Relaxed crystal structures

Y10Ta4O25 (Pm), relaxed in r2SCAN+rVV10:
{"group": "Pm", "cell": {"a": 6.425, "b": 3.708, "c": 42.354, "beta": 92.93}, "sites": [["Y", "1a", 0, 0, 0], ["Y", "1a", 0.0344, 0, 0.2071], ["Y", "1a", 0.1246, 0, 0.4254], ["Y", "1a", 0.1913, 0, 0.6389], ["Y", "1a", 0.2794, 0, 0.857], ["Y", "1a", 0.3324, 0, 0.0739], ["Y", "1a", 0.4065, 0, 0.2817], ["Y", "1a", 0.4734, 0, 0.495], ["Y", "1a", 0.5603, 0, 0.7131], ["Y", "1a", 0.6248, 0, 0.9272], ["Y", "1a", 0.7551, 0, 0.351], ["Y", "1a", 0.8424, 0, 0.5692], ["Y", "1a", 0.9088, 0, 0.7828], ["Y", "1b", 0.109, 0.5, 0.9299], ["Y", "1b", 0.2395, 0.5, 0.3553], ["Y", "1b", 0.3928, 0.5, 0.7868], ["Y", "1b", 0.5198, 0.5, 0.212], ["Y", "1b", 0.6761, 0.5, 0.643], ["Y", "1b", 0.8298, 0.5, 0.0707], ["Y", "1b", 0.9583, 0.5, 0.4991], ["Ta", "1a", 0.6778, 0, 0.1423], ["Ta", "1b", 0.0365, 0.5, 0.714], ["Ta", "1b", 0.1603, 0.5, 0.1393], ["Ta", "1b", 0.3187, 0.5, 0.5701], ["Ta", "1b", 0.4718, 0.5, 0.0025], ["Ta", "1b", 0.6013, 0.5, 0.4262], ["Ta", "1b", 0.7545, 0.5, 0.858], ["Ta", "1b", 0.885, 0.5, 0.282], ["O", "1a", -0.0053, 0, 0.0526], ["O", "1a", -0.0174, 0, 0.1551], ["O", "1a", 0.0702, 0, 0.3736], ["O", "1a", 0.1356, 0, 0.4784], ["O", "1a", 0.2249, 0, 0.8052], ["O", "1a", 0.245, 0, 0.5784], ["O", "1a", 0.2895, 0, 0.9099], ["O", "1a", 0.317, 0, 0.1338], ["O", "1a", 0.344, 0, 0.2309], ["O", "1a", 0.396, 0, 0.0101], ["O", "1a", 0.4165, 0, 0.3349], ["O", "1a", 0.5075, 0, 0.6613], ["O", "1a", 0.5273, 0, 0.4344], ["O", "1a", 0.571, 0, 0.7662], ["O", "1a", 0.6556, 0, 0.0962], ["O", "1a", 0.6807, 0, 0.8658], ["O", "1a", 0.6779, 0, 0.1914], ["O", "1a", 0.7898, 0, 0.5174], ["O", "1a", 0.8142, 0, 0.29], ["O", "1a", 0.8533, 0, 0.6223], ["O", "1a", 0.9438, 0, 0.9485], ["O", "1a", 0.9629, 0, 0.7222], ["O", "1b", 0.0113, 0.5, 0.5553], ["O", "1b", 0.0457, 0.5, 0.7623], ["O", "1b", 0.0546, 0.5, 0.8653], ["O", "1b", 0.0727, 0.5, 0.6687], ["O", "1b", 0.1662, 0.5, 0.9864], ["O", "1b", 0.1927, 0.5, 0.0936], ["O", "1b", 0.1833, 0.5, 0.2889], ["O", "1b", 0.202, 0.5, 0.1858], ["O", "1b", 0.2936, 0.5, 0.4113], ["O", "1b", 0.3282, 0.5, 0.6184], ["O", "1b", 0.3362, 0.5, 0.7207], ["O", "1b", 0.3547, 0.5, 0.5248], ["O", "1b", 0.4471, 0.5, 0.8429], ["O", "1b", 0.4847, 0.5, 0.0507], ["O", "1b", 0.5136, 0.5, 0.9572], ["O", "1b", 0.5514, 0.5, 0.1504], ["O", "1b", 0.5773, 0.5, 0.2681], ["O", "1b", 0.6099, 0.5, 0.4745], ["O", "1b", 0.6183, 0.5, 0.5768], ["O", "1b", 0.6383, 0.5, 0.381], ["O", "1b", 0.7291, 0.5, 0.6992], ["O", "1b", 0.7601, 0.5, 0.9061], ["O", "1b", 0.7732, 0.5, 0.009], ["O", "1b", 0.7933, 0.5, 0.8127], ["O", "1b", 0.8706, 0.5, 0.1246], ["O", "1b", 0.8908, 0.5, 0.3302], ["O", "1b", 0.9008, 0.5, 0.4331], ["O", "1b", 0.9171, 0.5, 0.236]]}

YTa3O9 (P21/m), relaxed in r2SCAN+rVV10:
{"group": "P2_1/m", "cell": {"a": 5.241, "b": 7.426, "c": 8.189, "beta": 92.44}, "sites": [["Y", "2e", 0.0335, 0.25, 0.4351], ["Ta", "2a", 0, 0, 0], ["Ta", "4f", 0.4723, 0.0079, 0.6984], ["O", "2e", 0.103, 0.25, 0.9785], ["O", "2e", 0.3332, 0.25, 0.6545], ["O", "2e", 0.4228, 0.25, 0.311], ["O", "4f", 0.1458, 0.5648, 0.7836], ["O", "4f", 0.2589, 0.5434, 0.4663], ["O", "4f", 0.3271, 0.5583, 0.118]]}

YSc3O6 (P21/m), relaxed in r2SCAN+rVV10:
{"group": "P2_1/m", "cell": {"a": 8.622, "b": 3.175, "c": 8.773, "beta": 108.02}, "sites": [["Y", "2e", 0.0571, 0.25, 0.1951], ["Sc", "2e", 0.1677, 0.25, 0.5904], ["Sc", "2e", 0.4523, 0.25, 0.3308], ["Sc", "2e", 0.6771, 0.25, 0.0094], ["O", "2e", 0.1183, 0.25, 0.956], ["O", "2e", 0.3972, 0.25, 0.5578], ["O", "2e", 0.4657, 0.25, 0.1023], ["O", "2e", 0.722, 0.25, 0.7703], ["O", "2e", 0.7948, 0.25, 0.2575], ["O", "2e", 0.924, 0.25, 0.5925]]}

InTaO4 (P2/c), relaxed in r2SCAN+rVV10:
{"group": "P2/c", "cell": {"a": 4.832, "b": 5.777, "c": 5.154, "beta": 91.3}, "sites": [["In", "2e", 0, 0.1779, 0.25], ["Ta", "2f", 0.5, 0.6741, 0.25], ["O", "4g", 0.2406, 0.1186, 0.5987], ["O", "4g", 0.2846, 0.3979, 0.0629]]}

Ta12MoO33 (C2), relaxed in r2SCAN+rVV10:
{"group": "C2", "cell": {"a": 22.326, "b": 3.815, "c": 17.753, "beta": 123.42}, "sites": [["Ta", "4c", 0.0351, 0.0023, 0.286], ["Ta", "4c", 0.0831, 0, 0.6194], ["Ta", "4c", 0.1301, 0.5048, 0.2316], ["Ta", "4c", 0.1335, 0.9949, 0.9554], ["Ta", "4c", 0.2018, 0.0013, 0.5265], ["Ta", "4c", 0.2473, 0.4978, 0.137], ["Mo", "2a", 0, 0.2481, 0], ["O", "2b", 0, 0, 0.5], ["O", "4c", 0.0244, 0.0013, 0.6743], ["O", "4c", 0.0326, 0.502, 0.098], ["O", "4c", 0.0485, 0.0002, 0.8446], ["O", "4c", 0.0504, 0.5022, 0.2694], ["O", "4c", 0.0726, 0.998, 0.0152], ["O", "4c", 0.09, 0.5002, 0.6317], ["O", "4c", 0.1054, 0.0028, 0.2299], ["O", "4c", 0.1229, 0.0018, 0.4027], ["O", "4c", 0.1472, 0.0008, 0.5739], ["O", "4c", 0.1489, 0.4971, 0.9907], ["O", "4c", 0.1753, -0.0009, 0.7497], ["O", "4c", 0.1779, 0.4992, 0.1736], ["O", "4c", 0.1969, -0.0019, 0.9187], ["O", "4c", 0.2072, 0.5019, 0.3488], ["O", "4c", 0.222, 0.5015, 0.519], ["O", "4c", 0.2233, -0.0023, 0.1012]]}

Y4Ga2O9 (P21/c), relaxed in r2SCAN+rVV10:
{"group": "P2_1/c", "cell": {"a": 7.355, "b": 10.563, "c": 11.284, "beta": 108}, "sites": [["Y", "4e", 0.0204, 0.1021, 0.3014], ["Y", "4e", 0.1628, 0.618, 0.5854], ["Y", "4e", 0.3418, 0.1267, 0.9394], ["Y", "4e", 0.4789, 0.6165, 0.2198], ["Ga", "4e", 0.2083, 0.1721, 0.6241], ["Ga", "4e", 0.3427, 0.669, 0.8929], ["O", "4e", 0.0677, 0.2361, 0.4747], ["O", "4e", 0.0789, 0.5087, 0.394], ["O", "4e", 0.2083, 0.7443, 0.252], ["O", "4e", 0.2111, 0.0043, 0.651], ["O", "4e", 0.2328, 0.2441, 0.2716], ["O", "4e", 0.3044, 0.5058, 0.841], ["O", "4e", 0.3677, 0.7356, 0.046], ["O", "4e", 0.4315, 0.2564, 0.1122], ["O", "4e", 0.4365, 0.5064, 0.6087]]}

Ta12WO33 (C2), relaxed in r2SCAN+rVV10:
{"group": "C2", "cell": {"a": 22.335, "b": 3.815, "c": 17.76, "beta": 123.43}, "sites": [["Ta", "4c", 0.0349, 0.0035, 0.2859], ["Ta", "4c", 0.0832, 0.0004, 0.6193], ["Ta", "4c", 0.1302, 0.5064, 0.232], ["Ta", "4c", 0.1338, 0.9936, 0.9553], ["Ta", "4c", 0.2017, 0.0023, 0.5263], ["Ta", "4c", 0.2473, 0.497, 0.1371], ["W", "2a", 0, 0.2479, 0], ["O", "2b", 0, 0.0001, 0.5], ["O", "4c", 0.0244, 0.0021, 0.6742], ["O", "4c", 0.033, 0.5047, 0.0984], ["O", "4c", 0.0487, 0.0004, 0.8446], ["O", "4c", 0.0504, 0.5034, 0.2694], ["O", "4c", 0.0727, 0.9957, 0.0149], ["O", "4c", 0.09, 0.5006, 0.6316], ["O", "4c", 0.1055, 0.0044, 0.2302], ["O", "4c", 0.1227, 0.0029, 0.4026], ["O", "4c", 0.1472, 0.0014, 0.5739], ["O", "4c", 0.1491, 0.4958, 0.9907], ["O", "4c", 0.1753, -0.0011, 0.7496], ["O", "4c", 0.178, 0.499, 0.174], ["O", "4c", 0.197, -0.0032, 0.9186], ["O", "4c", 0.2073, 0.5034, 0.349], ["O", "4c", 0.2219, 0.5025, 0.519], ["O", "4c", 0.2233, -0.0032, 0.1012]]}
